Relaxed crystal structures

Ru3Ta7O20 (Cmmm), relaxed in r2SCAN:
{"group": "Cmmm", "cell": {"a": 6.855, "b": 6.878, "c": 14.659}, "sites": [["Ru", "2a", 0, 0, 0], ["Ru", "4l", 0, 0.5, 0.2967], ["Ta", "4k", 0, 0, 0.1914], ["Ta", "4k", 0, 0, 0.3956], ["Ta", "4l", 0, 0.5, 0.1059], ["Ta", "2c", 0.5, 0, 0.5], ["O", "4g", 0.3117, 0, 0], ["O", "8o", 0.2865, 0, 0.1968], ["O", "8o", 0.2933, 0, 0.4047], ["O", "8n", 0, 0.2117, 0.1016], ["O", "8n", 0, 0.1928, 0.298], ["O", "4j", 0, 0.2058, 0.5]]}

RuTa2O6 (P42/mnm), relaxed in r2SCAN+U:
{"group": "P4_2/mnm", "cell": {"a": 4.84, "c": 8.945}, "sites": [["Ru", "2a", 0, 0, 0], ["Ta", "4e", 0, 0, 0.3268], ["O", "4f", 0.3147, 0.3147, 0], ["O", "8j", 0.2906, 0.2906, 0.324]]}

RuSi2O6 (P42/mnm), relaxed in r2SCAN:
{"group": "P4_2/mnm", "cell": {"a": 4.309, "c": 8.446}, "sites": [["Ru", "2a", 0, 0, 0], ["Si", "4e", 0, 0, 0.3323], ["O", "4f", 0.3203, 0.3203, 0], ["O", "8j", 0.2971, 0.2971, 0.3186]]}

Ru2NbO6 (P-421m), relaxed in r2SCAN:
{"group": "P-42_1m", "cell": {"a": 4.71, "c": 8.909}, "sites": [["Ru", "2c", 0, 0.5, 0.0747], ["Ru", "2c", 0, 0.5, 0.419], ["Nb", "2c", 0, 0.5, 0.7628], ["O", "4e", 0.1971, 0.6971, 0.2488], ["O", "4e", 0.2017, 0.7017, 0.5868], ["O", "4e", 0.211, 0.711, 0.9132]]}
